Computed properties of PdCo2Sn2 (Pmma)

This crystal was modelled from CuCo2Sn2 (Pmma; itself a constructed crystal) by replacing Cu by Pd.

How was it computed?
GPAW relaxed the cell in PBEsol, with GPAW's PBE PAW data sets, plane waves to 650 eV, Gaussian smearing of 0.1 eV. That geometry also served for r2SCAN (VASP). A copy was also relaxed with the machine-learned potential MACE-MPA-0.

Computing times, on virtual CPUs of a shared Intel Xeon server
Method | k-points | One run
PBEsol (GPAW) | 7×8×5 | 4 min on 8 CPUs
r2SCAN (VASP) | 7×8×5 | not given
MACE-MPA-0 | n/a | under 1 s on 1 CPU
PBEsol+DMFT (w2dynamics) | 8×6×6 | not given
One run is the wall time to compute the 10-atom cell from scratch, at fixed geometry with those k-points, plus any analysis of its bands, orbitals and charges, which differs between methods. DMFT's k-points and times are for primitive cells, which can have fewer atoms, and one run covers its bands and all the iterations of its loop.

The density of states is a broadened average over interpolated bands, and can be 20% or more from the value at the Fermi level itself. The spins were started parallel, and another order may lie lower.

Where are the atoms?
The crystal is orthorhombic (Pmma). Its primitive cell in JSON:
{"lattice_angstrom": [[0.0, 0.0, 5.3144], [4.1297, 0.0, 0.0], [0.0, 7.0319, 0.0]], "species": ["Co", "Co", "Co", "Co", "Pd", "Pd", "Sn", "Sn", "Sn", "Sn"], "fractional": [[0.5, 0.0, 0.0], [0.0, 0.0, 0.0], [0.75, 0.0, 0.3275], [0.25, 0.0, 0.6725], [0.5, 0.5, 0.5], [0.0, 0.5, 0.5], [0.75, 0.0, 0.6917], [0.25, 0.0, 0.3083], [0.75, 0.5, 0.1236], [0.25, 0.5, 0.8764]]}

What does the calculation predict?
Property | PBEsol | MACE-MPA-0 | r2SCAN
Formation energy (eV/atom) | −0.265 | −0.192 | n/a
Spin moment per atom (μB) | 0.13 | n/a | 0.23
Volume per atom (Å³) | 15.43 | 15.99 | n/a
Bulk modulus (GPa) | n/a | 130 | n/a
Density of states at E_F (states/eV per atom) | 0.71 | n/a | 0.59

It has no band gap in PBEsol, and the states at the Fermi level are mainly Co d. Dynamical mean-field theory (PBEsol+DMFT in w2dynamics; U = 7.3 eV and J = 0.88 eV on Co d; U = 5.1 eV and J = 0.7 eV on Pd d) describes the paramagnet at 600 K. Such results depend on U and J. The paramagnet is a Fermi liquid. It has a mass enhancement of 1.5 and no large unscreened d moment.

What is known of its stability?
At 0 K, MACE-MPA-0 finds no imaginary vibration in a supercell of 40 atoms.